Relaxed point defects in NaScSe2 (R-3m)

Each is one defect in a periodic cell, named by the atoms that it adds and removes. Nearby atoms may have rearranged, and its site needn't be the most stable one. Unless it was free, the lattice is the bulk crystal's, which may come from another functional.

One Sc vacancy (Na16Sc15Se32), relaxed in r2SCAN:
63
Lattice="7.8553 -4.5352 -6.8784 0 9.0705 -6.8784 15.7105 9.0705 -6.8784" pbc="T T T"
Se 19.66 11.359 -18.716
Sc 19.568 9.089 -17.206
Se 21.633 10.209 -15.667
Se 17.749 10.25 -15.674
Se 19.671 13.611 -15.657
Na 21.559 7.903 -13.802
Na 13.724 7.993 -13.816
Na 17.663 8.04 -13.821
Na 15.753 11.331 -13.802
Na 19.599 11.293 -13.803
Na 11.775 4.481 -13.711
Na 15.691 4.478 -13.71
Se 9.972 12.444 -11.951
Se 17.662 5.7 -11.856
Se 7.807 8.998 -11.882
Se 11.801 9.048 -11.875
Se 11.813 2.186 -11.797
Se 7.875 2.261 -11.819
Se 15.713 2.356 -11.84
Se 9.815 5.642 -11.826
Se 5.881 5.651 -11.825
Se 13.735 5.698 -11.846
Se 15.7 9.075 -11.844
Se 13.795 12.482 -11.808
Sc 9.831 10.266 -10.528
Sc 17.629 3.323 -10.318
Sc 5.894 3.388 -10.305
Sc 9.841 3.393 -10.295
Sc 13.798 3.35 -10.307
Sc 19.598 6.733 -10.318
Sc 7.868 6.785 -10.329
Sc 11.773 6.814 -10.318
Sc 15.697 6.798 -10.33
Sc 13.729 10.219 -10.34
Sc 17.653 10.206 -10.306
Sc 11.83 0.041 -10.107
Se 7.608 11.679 -9.375
Se 9.768 8.034 -8.855
Se 9.791 1.138 -8.761
Se 7.865 4.528 -8.792
Se 11.768 4.582 -8.827
Se 15.718 4.565 -8.798
Se 5.889 7.876 -8.767
Se 17.664 7.919 -8.81
Se 13.731 7.95 -8.816
Se 11.697 11.323 -8.838
Se 15.689 11.321 -8.809
Se 13.646 1.252 -8.684
Na 9.799 -1.169 -6.878
Na 11.816 2.325 -6.878
Na 1.978 5.644 -6.863
Na 13.74 5.658 -6.878
Na 15.697 9.048 -6.878
Na 11.754 9.07 -6.894
Na 7.915 2.276 -6.819
Na 5.986 5.711 -6.814
Na 9.792 5.702 -6.833
Se 3.876 -0.032 -4.989
Se 2.074 3.406 -4.902
Se 6.31 3.358 -4.382
Sc 5.759 0.905 -3.439
Sc 0.015 4.532 -3.439
Se 3.888 2.19 -1.875
